Relaxed structures from a DFT study of these cases:
- N on O's site with added H near the interface of amorphous Al2O3 on bixbyite In2O3(001)
- N on O's site near the interface of amorphous Al2O3 on bixbyite In2O3(001)

They can include metastable forms and reference structures, such as a clean host or a free molecule. Learned potentials proposed many of the starting structures, and made any amorphous part.

A periodic cell (Al44HIn48NO137, charge +2, net moment 2 μB), relaxed in r2SCAN:
231
Lattice="10.1571 0 0 0 10.1571 0 0 0 26.5713" pbc="T T T"
O 6.705 4.119 0.053
O 2.132 4.543 0.157
O 3.91 9.354 0.314
In 0.193 4.957 0.973
In 2.645 7.724 0.951
In 7.968 2.711 1.146
In 0.227 9.791 1.051
In 2.762 2.767 1.167
In 5.309 5.401 1.155
In 7.63 7.718 1.154
In 5.276 0.506 1.276
O 9.338 1.225 2.062
O 1.222 6.409 2.108
O 6.342 9.08 2.121
O 4.265 3.979 2.195
O 4.01 6.753 2.296
O 1.733 9.135 2.405
O 3.679 1.302 2.539
O 8.838 4.155 2.453
O 6.771 6.292 2.475
O 9.098 8.638 2.457
O 6.541 1.721 2.582
O 1.43 3.618 2.592
In 7.859 0.11 3.315
In 2.695 5.219 3.285
In 10.04 2.682 3.646
In 0.506 7.739 3.643
In 5.528 7.734 3.632
In 4.953 2.646 3.745
In 2.679 0.135 3.987
In 7.833 5.226 4.001
O 4.025 8.695 4.741
O 8.796 1.266 4.832
O 1.384 1.714 4.82
O 6.483 3.674 4.782
O 9.128 6.805 4.788
O 6.808 9.187 4.831
O 3.704 4.141 4.888
O 1.751 6.328 4.854
O 9.244 4.029 5.217
O 6.359 6.446 5.188
O 1.272 9.102 5.203
O 4.118 1.321 5.266
In 0.171 0.493 6.209
In 2.698 2.72 6.208
In 7.83 2.692 6.171
In 5.275 4.929 6.161
In 0.167 5.579 6.215
In 2.693 7.741 6.191
In 7.777 7.786 6.186
In 5.246 9.953 6.188
O 6.405 1.352 7.131
O 1.243 4.043 7.217
O 4.133 6.386 7.191
O 9.2 9.121 7.17
O 6.841 4.177 7.489
O 8.742 6.37 7.543
O 3.641 9.167 7.533
O 1.717 1.288 7.579
O 9.117 1.727 7.636
O 1.353 6.819 7.639
O 6.413 8.745 7.605
N 3.995 3.609 7.806
In 7.76 0.151 8.395
In 2.658 5.262 8.478
In 5.753 2.735 8.703
In 0.473 2.711 8.771
In 4.871 7.804 8.752
In 9.942 7.781 8.756
In 2.584 0.089 9.064
In 7.776 5.283 9.093
H 3.51 2.585 9.221
O 3.847 1.849 9.78
O 6.407 6.841 9.845
O 6.711 1.27 9.937
O 9.094 3.671 9.874
O 1.304 8.735 9.904
O 8.706 9.22 9.94
O 1.693 4.11 10.03
O 3.623 6.453 9.968
O 6.386 4.082 10.293
O 9.188 6.446 10.332
O 4.064 9.266 10.312
O 1.227 1.351 10.363
In 7.781 2.732 11.302
In 0.115 4.9 11.332
In 5.234 5.612 11.284
In 7.723 7.789 11.303
In 2.679 7.857 11.331
In 0.09 9.996 11.327
In 5.207 0.518 11.383
In 2.56 2.666 11.471
O 4.095 4.036 12.153
O 1.225 6.453 12.342
O 6.285 9.126 12.252
O 9.157 1.387 12.386
O 6.4 1.831 12.619
O 6.786 6.362 12.615
O 8.737 4.135 12.667
O 4.024 6.896 12.686
O 9.087 8.767 12.662
O 1.67 9.219 12.671
O 3.623 1.31 12.806
O 1.315 3.687 12.829
In 2.718 5.31 13.402
In 7.673 0.141 13.453
In 4.92 2.79 13.848
In 0.399 7.744 13.832
In 9.943 2.752 13.977
In 5.497 7.76 13.955
In 7.864 5.338 14.184
In 2.527 0.091 14.306
O 3.85 4.319 14.822
O 8.914 7.004 14.907
O 6.958 8.985 14.894
O 4.142 9.09 14.999
O 1.05 1.451 15.107
O 6.704 3.603 15.07
O 8.663 1.157 15.207
O 5.787 1.287 15.166
O 2.098 6.331 15.243
O 6.096 6.179 15.278
O 9.329 4.194 15.396
O 1.09 8.946 15.449
Al 7.234 2.038 15.79
Al 7.982 8.102 15.955
Al 4.758 0.206 16.067
Al 10.123 0.205 16.12
O 3.325 1.221 16.288
Al 5.997 4.75 16.255
Al 3.075 4.986 16.299
O 1.62 3.931 16.453
Al 1.701 7.362 16.676
Al 1.893 2.142 16.77
Al 0.062 4.809 16.778
O 9.109 9.089 16.931
O 4.615 4.108 17.152
O 0.161 6.539 17.259
O 7.448 4.892 17.379
O 7.027 7.643 17.357
O 7.301 2.117 17.549
O 5.622 9.993 17.524
O 0.592 1.128 17.556
O 3.015 6.258 17.594
O 1.423 8.583 17.996
Al 9.827 8.132 18.347
Al 8.001 3.512 18.432
O 9.772 3.987 18.392
Al 7.444 6.32 18.393
O 2.401 2.825 18.531
Al 5.852 8.44 18.483
Al 4.126 3.238 18.596
Al 6.512 0.88 18.703
O 4.167 8.226 18.955
O 5.931 6.516 19.246
Al 0.712 0.725 19.293
Al 3.771 6.422 19.295
Al 2.558 8.768 19.304
O 4.988 1.844 19.378
O 8.752 6.959 19.438
Al 1.073 3.595 19.483
O 6.812 9.441 19.574
O 9.72 9.524 19.63
O 6.894 3.961 19.715
O 4.179 4.593 19.71
O 2.41 0.294 19.777
O 7.692 1.481 20.014
O 2.168 7.257 20.12
O 0.259 2.188 20.231
Al 5.871 5.301 20.609
Al 8.21 9.882 20.649
O 1.793 4.717 20.654
Al 3.913 1.017 20.76
Al 6.481 2.583 20.9
O 4.356 6.35 21.203
Al 8.467 6.815 21.241
Al 1.51 6.314 21.446
O 3.074 2.429 21.536
Al 3.597 4.226 21.489
O 5.542 1.21 21.711
Al 9.291 2.303 21.654
O 5.412 3.934 21.784
O 7.184 5.757 21.755
O 7.87 8.416 21.789
O 3.709 9.49 21.758
O 9.12 0.564 22.045
O 9.956 6.151 21.963
O 7.767 3.024 22.068
Al 3.961 7.739 22.179
O 0.193 3.385 22.634
O 2.324 7.301 22.741
Al 1.89 2.795 22.924
O 1.46 0.921 22.968
Al 6.835 4.226 23.075
O 2.811 4.463 23.082
Al 2.912 10.13 23.189
Al 6.97 8.334 23.335
Al 10.123 0.047 23.399
Al 5.707 1.164 23.446
Al 9.881 4.973 23.389
O 5.223 7.83 23.476
O 0.065 8.533 23.939
O 6.897 10.034 23.995
O 4.101 0.871 24.125
O 6.18 2.705 24.121
O 8.318 4.704 24.128
O 5.915 5.34 24.25
O 7.869 7.328 24.448
O 0.856 5.808 24.504
Al 1.718 7.599 24.474
O 2.53 9.23 24.609
O 1.755 2.983 24.701
O 9.488 1.026 24.8
Al 2.475 4.771 24.941
Al 4.913 6.674 24.86
O 3.185 6.668 25.26
Al 7.903 0.391 25.384
Al 7.43 5.696 25.359
Al 9.395 7.757 25.379
Al 0.509 2.158 25.592
O 4.301 4.389 25.595
Al 3.242 0.365 25.735
Al 5.536 3.015 25.718
O 6.027 6.806 26.297
O 0.88 8.002 26.284
O 8.575 9.164 26.311
O 6.881 1.355 26.418
O 1.62 1.054 26.545
O 4.278 1.881 26.465
O 9.68 3.211 26.545
O 8.802 6.322 26.528

A periodic cell (Al44HIn48NO137, charge +1, net moment 1 μB), relaxed in r2SCAN:
231
Lattice="10.1571 0 0 0 10.1571 0 0 0 26.5713" pbc="T T T"
O 6.7 4.123 0.056
O 2.124 4.54 0.156
O 3.906 9.353 0.317
In 0.19 4.951 1
In 2.638 7.728 0.968
In 0.22 9.799 1.064
In 7.961 2.714 1.16
In 2.759 2.774 1.181
In 5.308 5.407 1.167
In 7.631 7.719 1.172
In 5.269 0.506 1.29
O 9.33 1.23 2.068
O 1.219 6.415 2.115
O 6.338 9.08 2.129
O 4.262 3.982 2.199
O 4.007 6.755 2.301
O 1.729 9.14 2.405
O 3.67 1.309 2.534
O 8.823 4.16 2.463
O 6.768 6.293 2.486
O 9.097 8.644 2.463
O 6.534 1.724 2.584
O 1.417 3.63 2.599
In 7.853 0.114 3.336
In 2.695 5.224 3.31
In 10.024 2.691 3.671
In 0.502 7.742 3.659
In 5.531 7.729 3.661
In 4.95 2.655 3.76
In 2.68 0.139 3.993
In 7.812 5.22 4.032
O 4.02 8.702 4.734
O 8.785 1.274 4.844
O 1.378 1.713 4.81
O 6.469 3.668 4.808
O 9.118 6.808 4.788
O 6.804 9.181 4.837
O 3.705 4.146 4.898
O 1.749 6.343 4.859
O 4.118 1.317 5.248
O 9.225 4.032 5.227
O 6.349 6.431 5.211
O 1.269 9.11 5.198
In 0.176 0.496 6.228
In 2.688 2.712 6.204
In 7.808 2.697 6.216
In 5.254 4.907 6.232
In 0.16 5.586 6.224
In 2.698 7.77 6.208
In 7.771 7.78 6.208
In 5.247 9.965 6.208
O 6.384 1.355 7.158
O 1.226 4.048 7.197
O 4.135 6.43 7.177
O 9.202 9.119 7.166
O 6.815 4.153 7.53
O 8.746 6.369 7.549
O 3.657 9.204 7.533
O 1.72 1.272 7.581
O 9.128 1.732 7.63
O 1.355 6.832 7.633
O 6.425 8.747 7.613
N 3.926 3.555 7.824
In 7.775 0.163 8.399
In 2.677 5.278 8.446
H 3.413 2.963 8.484
In 0.494 2.713 8.767
In 5.665 2.706 8.788
In 4.879 7.801 8.755
In 9.966 7.795 8.765
In 2.687 0.163 9.112
In 7.786 5.268 9.098
O 6.431 6.84 9.838
O 6.823 1.289 9.943
O 9.12 3.679 9.872
O 1.34 8.768 9.891
O 8.737 9.222 9.935
O 4.021 1.729 9.965
O 1.709 4.139 10
O 3.642 6.413 9.968
O 6.404 4.086 10.318
O 9.21 6.451 10.332
O 4.106 9.161 10.315
O 1.255 1.378 10.355
In 5.202 0.545 11.336
In 7.811 2.733 11.298
In 0.154 4.899 11.315
In 5.263 5.627 11.285
In 2.693 7.842 11.31
In 7.739 7.807 11.288
In 0.128 10.013 11.311
In 2.676 2.691 11.371
O 4.143 4.061 12.179
O 6.294 9.154 12.235
O 1.246 6.453 12.347
O 9.2 1.395 12.391
O 6.431 1.836 12.627
O 6.814 6.386 12.616
O 8.778 4.146 12.664
O 4.04 6.904 12.693
O 9.104 8.785 12.651
O 1.69 9.216 12.667
O 1.38 3.675 12.788
O 3.626 1.339 12.872
In 7.687 0.161 13.429
In 2.747 5.304 13.398
In 4.939 2.789 13.84
In 0.413 7.761 13.81
In 10 2.766 13.947
In 5.514 7.786 13.936
In 7.894 5.347 14.171
In 2.549 0.106 14.289
O 3.916 4.365 14.842
O 8.939 7.013 14.908
O 6.977 9.005 14.881
O 4.153 9.101 15.018
O 1.073 1.459 15.119
O 6.732 3.617 15.064
O 8.685 1.161 15.207
O 5.801 1.309 15.191
O 2.109 6.327 15.249
O 6.137 6.212 15.275
O 9.363 4.196 15.388
O 1.106 8.948 15.449
Al 7.262 2.05 15.784
Al 7.986 8.107 15.941
Al 4.766 0.226 16.074
Al 10.131 0.215 16.111
Al 5.987 4.763 16.219
O 3.345 1.238 16.334
Al 3.092 5.007 16.3
O 1.647 3.939 16.461
Al 1.709 7.386 16.658
Al 1.902 2.146 16.772
Al 0.087 4.821 16.766
O 9.119 9.091 16.926
O 4.633 4.125 17.167
O 0.178 6.549 17.262
O 7.445 4.905 17.367
O 7.032 7.664 17.357
O 5.634 10.009 17.531
O 0.595 1.135 17.558
O 7.327 2.124 17.553
O 3.033 6.28 17.596
O 1.43 8.594 17.997
Al 9.834 8.135 18.336
Al 8.007 3.538 18.414
O 9.781 4.002 18.385
Al 7.439 6.331 18.379
O 2.406 2.83 18.544
Al 5.859 8.458 18.478
Al 4.131 3.242 18.592
Al 6.531 0.891 18.702
O 4.179 8.242 18.967
O 5.929 6.518 19.241
Al 0.717 0.728 19.289
Al 3.79 6.432 19.29
Al 2.564 8.773 19.303
O 5.003 1.856 19.389
O 8.748 6.962 19.432
Al 1.074 3.601 19.48
O 6.821 9.447 19.577
O 9.726 9.525 19.632
O 6.906 3.963 19.714
O 4.182 4.597 19.715
O 2.415 0.298 19.783
O 7.701 1.48 20.031
O 2.178 7.264 20.122
O 0.26 2.192 20.227
Al 5.875 5.3 20.605
O 1.793 4.721 20.656
Al 8.217 9.882 20.651
Al 3.916 1.021 20.761
Al 6.48 2.585 20.898
O 4.364 6.355 21.206
Al 8.467 6.817 21.233
Al 1.513 6.319 21.444
O 3.075 2.431 21.539
Al 3.597 4.229 21.487
Al 9.282 2.303 21.642
O 5.541 1.213 21.717
O 5.413 3.937 21.784
O 7.186 5.759 21.753
O 7.872 8.417 21.791
O 3.712 9.495 21.764
O 9.124 0.565 22.049
O 9.956 6.157 21.958
O 7.762 3.025 22.073
Al 3.961 7.743 22.18
O 0.186 3.388 22.626
O 2.323 7.306 22.741
Al 1.884 2.8 22.921
O 1.461 0.924 22.971
Al 6.833 4.228 23.078
O 2.81 4.464 23.08
Al 2.913 10.134 23.194
Al 6.972 8.335 23.338
Al 10.124 0.052 23.405
Al 9.879 4.976 23.385
Al 5.707 1.167 23.451
O 5.224 7.834 23.479
O 0.062 8.539 23.944
O 6.899 10.037 23.999
O 4.102 0.873 24.13
O 6.177 2.709 24.126
O 8.317 4.708 24.129
O 5.915 5.344 24.25
O 0.854 5.809 24.498
O 7.869 7.331 24.452
Al 1.717 7.601 24.479
O 2.53 9.233 24.612
O 1.744 2.987 24.696
O 9.485 1.032 24.803
Al 2.472 4.773 24.942
Al 4.912 6.675 24.863
O 3.184 6.664 25.253
Al 7.902 0.395 25.39
Al 7.428 5.698 25.366
Al 9.394 7.76 25.388
Al 0.505 2.165 25.599
O 4.294 4.381 25.594
Al 3.239 0.368 25.742
Al 5.534 3.013 25.726
O 6.024 6.806 26.3
O 0.881 8 26.282
O 8.574 9.167 26.315
O 6.877 1.361 26.418
O 1.616 1.058 26.545
O 4.274 1.881 26.47
O 8.798 6.326 26.535
O 9.673 3.216 26.551

A periodic cell (Al44HIn48NO137, charge +4, net moment 2 μB), relaxed in r2SCAN:
231
Lattice="10.1571 0 0 0 10.1571 0 0 0 26.5713" pbc="T T T"
O 1.581 1.094 0.009
O 6.501 3.972 0.205
O 1.995 4.552 0.325
O 3.896 9.464 0.277
In 0.015 5.048 0.775
In 2.679 7.803 0.765
In 7.531 7.742 1.048
In 0.175 9.788 0.994
In 7.909 2.678 1.065
In 5.236 5.374 1.135
In 5.307 0.56 1.154
In 2.699 2.755 1.222
O 9.311 1.216 2.055
O 1.002 6.421 2.061
O 6.287 9.103 2.086
O 3.931 6.81 2.186
O 1.697 9.098 2.336
O 8.821 4.151 2.398
O 6.713 6.317 2.443
O 9.017 8.634 2.423
O 3.716 1.278 2.511
O 4.198 4.081 2.489
O 6.556 1.725 2.597
O 1.56 3.467 2.889
In 2.508 5.329 3.004
In 7.819 0.089 3.257
In 5.476 7.779 3.531
In 9.932 2.66 3.567
In 0.431 7.751 3.562
In 5.008 2.556 3.693
In 2.645 0.056 3.853
In 7.826 5.245 3.896
O 1.202 1.482 4.696
O 4.006 8.72 4.71
O 8.681 1.256 4.832
O 6.319 3.769 4.849
O 1.864 6.16 4.846
O 9.146 6.777 4.772
O 6.759 9.236 4.828
O 6.414 6.559 5.097
O 3.993 1.396 5.231
O 9.154 4 5.204
O 1.23 8.991 5.161
In 0.039 0.37 6.143
In 2.341 2.467 6.064
In 0.147 5.534 6.15
In 2.692 7.703 6.122
In 7.798 7.829 6.136
In 7.756 2.654 6.168
In 5.197 9.961 6.175
In 5.608 5.189 6.317
O 4.09 3.605 6.737
O 6.301 1.359 7.184
O 1.331 3.985 7.157
O 4.122 6.358 7.199
O 9.163 9.072 7.189
O 8.701 6.319 7.514
O 3.622 9.134 7.497
O 1.617 1.18 7.553
O 9.06 1.686 7.625
O 6.841 4.097 7.601
O 1.286 6.818 7.564
O 6.396 8.731 7.584
N 4.03 3.78 7.984
In 7.736 0.094 8.429
In 2.502 5.422 8.55
In 0.442 2.637 8.783
In 9.909 7.746 8.771
In 4.889 7.814 8.782
In 5.847 2.625 8.872
In 2.583 0.02 9.053
H 3.385 2.51 9.204
In 7.816 5.25 9.154
O 3.918 1.825 9.64
O 6.417 6.8 9.85
O 9.116 3.619 9.901
O 1.317 8.674 9.888
O 8.725 9.169 9.946
O 6.766 1.161 10.025
O 1.712 4.063 9.96
O 3.626 6.46 9.968
O 1.298 1.312 10.34
O 6.418 4.034 10.345
O 9.223 6.398 10.334
O 4.085 9.254 10.305
In 5.26 5.592 11.328
In 7.75 7.749 11.349
In 7.829 2.689 11.386
In 0.137 4.862 11.372
In 2.7 7.848 11.375
In 0.125 9.957 11.35
In 5.216 0.443 11.484
In 2.596 2.631 11.49
O 4.105 4.006 12.129
O 1.25 6.43 12.334
O 6.316 9.066 12.287
O 9.208 1.348 12.394
O 6.822 6.31 12.622
O 6.422 1.791 12.651
O 8.764 4.11 12.692
O 4.059 6.868 12.688
O 9.128 8.726 12.668
O 1.705 9.21 12.673
O 3.647 1.283 12.797
O 1.328 3.658 12.796
In 2.73 5.291 13.415
In 7.72 0.099 13.492
In 4.946 2.764 13.894
In 0.439 7.701 13.879
In 9.976 2.737 14.022
In 5.514 7.725 14.011
In 7.885 5.312 14.227
In 2.538 0.075 14.348
O 3.826 4.268 14.809
O 8.928 6.989 14.913
O 6.987 8.954 14.913
O 4.166 9.075 14.995
O 1.073 1.448 15.117
O 6.724 3.58 15.09
O 8.688 1.145 15.207
O 5.813 1.256 15.171
O 2.113 6.342 15.225
O 6.092 6.127 15.282
O 9.359 4.191 15.405
O 1.103 8.954 15.445
Al 7.255 2.011 15.809
Al 8.023 8.092 15.984
Al 4.779 0.184 16.082
Al 10.152 0.197 16.146
O 3.342 1.203 16.27
Al 6.049 4.727 16.308
Al 3.106 4.954 16.311
O 1.638 3.923 16.451
Al 1.738 7.33 16.708
Al 1.923 2.14 16.797
Al 0.081 4.795 16.807
O 9.14 9.085 16.948
O 4.635 4.085 17.145
O 0.188 6.529 17.261
O 7.5 4.875 17.4
O 7.056 7.613 17.358
O 5.649 9.975 17.525
O 0.621 1.127 17.57
O 7.325 2.104 17.557
O 3.039 6.238 17.588
O 1.458 8.58 17.99
O 9.807 3.976 18.412
Al 7.492 6.309 18.417
Al 9.864 8.138 18.37
O 2.431 2.831 18.535
Al 8.04 3.48 18.466
Al 5.886 8.418 18.493
Al 4.158 3.238 18.616
Al 6.526 0.871 18.712
O 4.194 8.212 18.945
Al 0.737 0.731 19.314
Al 3.79 6.419 19.307
O 5.971 6.518 19.255
Al 2.595 8.779 19.302
O 5.004 1.832 19.376
O 8.799 6.97 19.446
Al 1.113 3.598 19.511
O 6.841 9.439 19.568
O 9.751 9.527 19.641
O 6.911 3.948 19.718
O 4.207 4.6 19.713
O 2.438 0.302 19.784
O 7.712 1.486 20.011
O 2.191 7.268 20.11
O 0.29 2.194 20.248
Al 5.904 5.299 20.61
Al 8.227 9.888 20.65
O 1.829 4.729 20.679
Al 3.936 1.036 20.768
Al 6.512 2.584 20.916
O 4.369 6.343 21.21
Al 8.499 6.84 21.25
Al 1.534 6.335 21.433
Al 3.635 4.255 21.523
O 3.102 2.454 21.55
O 5.556 1.228 21.723
Al 9.335 2.309 21.677
O 7.248 5.741 21.717
O 5.449 3.941 21.789
O 7.852 8.429 21.779
O 3.734 9.493 21.769
O 9.147 0.566 22.04
O 9.995 6.181 21.977
O 7.799 3.005 22.095
Al 3.984 7.735 22.198
O 0.239 3.397 22.652
O 2.346 7.295 22.747
O 1.48 0.964 22.977
Al 1.939 2.824 22.961
Al 6.899 4.254 23.058
O 2.86 4.468 23.147
Al 2.928 10.155 23.179
Al 6.893 8.352 23.299
Al 0.001 0.056 23.376
Al 9.942 4.989 23.379
Al 5.7 1.215 23.463
O 5.185 7.776 23.519
O 0.107 8.538 23.894
O 6.86 10.051 23.968
O 4.079 0.94 24.12
O 8.397 4.729 24.125
O 6.155 2.745 24.17
O 6.052 5.381 24.161
O 7.91 7.428 24.376
Al 1.728 7.648 24.439
O 0.865 5.816 24.565
O 2.495 9.3 24.614
O 9.495 1.004 24.788
O 1.759 3.015 24.763
Al 4.841 6.438 24.874
Al 2.438 4.783 25.065
Al 7.456 5.86 25.165
Al 7.904 0.35 25.333
O 3.125 6.797 25.348
Al 9.417 7.802 25.322
Al 0.475 2.166 25.579
Al 5.319 3.258 25.616
Al 3.206 0.462 25.704
O 4.213 4.649 25.678
O 6.039 6.773 26.263
O 0.842 8.05 26.278
O 8.582 9.143 26.278
O 4.219 2.004 26.448
O 8.753 6.366 26.448
O 6.949 1.175 26.495
O 9.607 3.199 26.51

A periodic cell (Al44HIn48NO137, charge +4, net moment 2 μB), relaxed in r2SCAN:
231
Lattice="10.1571 0 0 0 10.1571 0 0 0 26.5713" pbc="T T T"
O 6.483 3.964 0.22
O 1.979 4.586 0.323
O 3.88 9.462 0.268
In 10.149 5.037 0.789
In 2.669 7.803 0.757
In 7.493 7.742 1.047
In 0.155 9.8 0.973
In 5.295 0.548 1.141
In 7.896 2.665 1.066
In 5.215 5.371 1.14
In 2.678 2.767 1.19
O 9.296 1.208 2.064
O 0.962 6.41 2.096
O 6.245 9.088 2.106
O 3.903 6.808 2.194
O 1.669 9.103 2.326
O 8.798 4.138 2.404
O 8.974 8.64 2.405
O 3.69 1.282 2.483
O 4.177 4.083 2.5
O 6.686 6.315 2.472
O 6.538 1.703 2.585
O 1.518 3.468 2.838
In 2.481 5.322 3.003
In 7.79 0.078 3.265
In 0.37 7.776 3.527
In 9.921 2.65 3.577
In 5.449 7.758 3.571
In 4.986 2.533 3.667
In 2.624 0.081 3.826
In 7.819 5.234 3.901
O 1.214 1.512 4.723
O 3.964 8.735 4.729
O 8.666 1.24 4.834
O 6.33 3.692 4.827
O 9.15 6.764 4.77
O 6.746 9.188 4.839
O 1.927 6.085 4.915
O 1.159 9.017 5.112
O 4.005 1.376 5.215
O 9.13 3.987 5.214
O 6.39 6.506 5.162
H 3.174 5.698 5.98
In 2.387 2.434 6.122
In 0.028 0.394 6.159
In 7.752 2.619 6.204
In 0.133 5.511 6.157
In 7.796 7.79 6.166
In 2.574 7.869 6.157
In 5.212 9.953 6.189
In 5.627 5.024 6.294
O 3.805 6.013 6.701
O 4.148 3.397 6.975
O 6.307 1.325 7.226
O 1.338 3.972 7.158
O 9.164 9.062 7.184
O 8.716 6.296 7.519
O 1.643 1.127 7.562
O 9.099 1.687 7.616
O 6.827 4.046 7.641
O 1.279 6.836 7.554
O 6.409 8.71 7.604
O 3.666 9.08 7.55
N 4.004 3.752 8.186
In 7.775 0.106 8.445
In 2.444 5.392 8.557
In 0.469 2.627 8.806
In 9.93 7.762 8.796
In 4.978 7.947 8.941
In 5.777 2.575 8.985
In 2.677 0.123 9.138
In 7.841 5.228 9.165
O 3.687 6.47 9.811
O 4.059 1.704 9.909
O 9.133 3.618 9.893
O 6.464 6.804 9.867
O 1.358 8.71 9.873
O 6.897 1.179 10.041
O 1.67 4.111 9.981
O 8.758 9.167 9.952
O 1.292 1.338 10.345
O 9.243 6.403 10.336
O 6.454 4.047 10.367
O 4.091 9.198 10.385
In 5.307 5.593 11.335
In 2.701 2.667 11.383
In 7.867 2.692 11.395
In 0.15 4.861 11.386
In 2.686 7.829 11.354
In 7.783 7.773 11.374
In 0.153 9.977 11.365
In 5.194 0.528 11.468
O 4.142 4.046 12.138
O 1.267 6.437 12.327
O 6.321 9.117 12.253
O 9.237 1.361 12.413
O 6.846 6.341 12.634
O 4.072 6.867 12.638
O 6.44 1.828 12.66
O 8.788 4.126 12.701
O 9.149 8.748 12.681
O 1.724 9.209 12.673
O 1.381 3.644 12.761
O 3.641 1.33 12.855
In 2.745 5.284 13.405
In 7.714 0.132 13.485
In 4.951 2.774 13.907
In 0.462 7.714 13.884
In 10.024 2.753 14.009
In 5.519 7.749 13.985
In 7.903 5.323 14.236
In 2.555 0.102 14.334
O 3.859 4.306 14.816
O 8.946 7.001 14.916
O 6.996 8.963 14.894
O 4.176 9.086 14.994
O 1.09 1.461 15.13
O 6.737 3.598 15.095
O 8.704 1.156 15.21
O 5.836 1.269 15.178
O 2.113 6.357 15.211
O 6.104 6.154 15.274
O 9.382 4.197 15.404
O 1.124 8.968 15.451
Al 7.278 2.03 15.81
Al 8.026 8.106 15.973
Al 0.003 0.212 16.143
Al 4.791 0.199 16.077
O 3.362 1.224 16.282
Al 6.045 4.749 16.294
Al 3.116 4.977 16.309
O 1.657 3.937 16.455
Al 1.747 7.36 16.694
Al 1.934 2.149 16.797
Al 0.1 4.811 16.803
O 9.146 9.094 16.942
O 4.643 4.105 17.15
O 0.205 6.544 17.262
O 7.499 4.894 17.393
O 7.056 7.633 17.352
O 5.657 9.993 17.525
O 0.627 1.138 17.572
O 7.342 2.118 17.561
O 3.055 6.268 17.576
O 1.462 8.598 17.992
O 9.815 3.994 18.41
Al 7.486 6.327 18.407
Al 9.87 8.145 18.361
O 2.437 2.838 18.54
Al 8.045 3.507 18.455
Al 5.888 8.441 18.484
Al 4.162 3.248 18.611
Al 6.538 0.886 18.71
O 4.202 8.232 18.951
O 5.964 6.523 19.248
Al 0.739 0.737 19.31
Al 3.808 6.434 19.296
Al 2.599 8.79 19.301
O 5.015 1.849 19.381
O 8.795 6.977 19.439
Al 1.114 3.603 19.508
O 6.846 9.448 19.566
O 9.754 9.532 19.641
O 6.92 3.957 19.718
O 4.208 4.609 19.712
O 2.441 0.311 19.79
O 7.717 1.489 20.024
O 2.199 7.274 20.104
O 0.29 2.2 20.245
Al 5.903 5.303 20.605
Al 8.229 9.892 20.648
O 1.828 4.732 20.683
Al 3.935 1.047 20.764
Al 6.507 2.588 20.911
O 4.372 6.348 21.211
Al 8.493 6.845 21.24
Al 1.528 6.343 21.418
Al 3.631 4.266 21.521
O 3.099 2.461 21.557
O 5.55 1.233 21.723
Al 9.325 2.312 21.665
O 7.242 5.749 21.721
O 5.446 3.946 21.788
O 7.85 8.432 21.779
O 3.731 9.496 21.77
O 9.146 0.569 22.04
O 9.99 6.187 21.967
O 7.791 3.008 22.098
Al 3.978 7.739 22.192
O 0.231 3.401 22.649
O 2.337 7.299 22.738
O 1.473 0.973 22.989
Al 1.932 2.835 22.96
Al 6.891 4.256 23.054
Al 2.921 0.003 23.173
O 2.858 4.476 23.152
Al 6.887 8.348 23.293
Al 10.151 0.059 23.376
Al 9.932 4.996 23.367
Al 5.692 1.216 23.46
O 5.178 7.771 23.52
O 0.096 8.541 23.9
O 6.849 10.047 23.964
O 4.071 0.939 24.12
O 8.392 4.731 24.124
O 6.148 2.744 24.174
O 6.043 5.373 24.172
O 7.899 7.425 24.38
Al 1.715 7.649 24.424
O 0.848 5.833 24.556
O 2.484 9.299 24.607
O 9.481 1.003 24.789
O 1.744 3.033 24.767
Al 4.832 6.44 24.87
Al 2.426 4.801 25.06
Al 7.45 5.856 25.165
Al 7.891 0.344 25.326
O 3.112 6.797 25.338
Al 9.407 7.794 25.325
Al 0.459 2.172 25.565
Al 5.308 3.263 25.614
Al 3.193 0.462 25.695
O 4.199 4.652 25.69
O 6.022 6.772 26.271
O 0.829 8.05 26.288
O 8.565 9.138 26.276
O 4.207 2.005 26.443
O 6.938 1.163 26.494
O 9.594 3.193 26.515
O 8.736 6.362 26.46
O 1.567 1.099 26.566
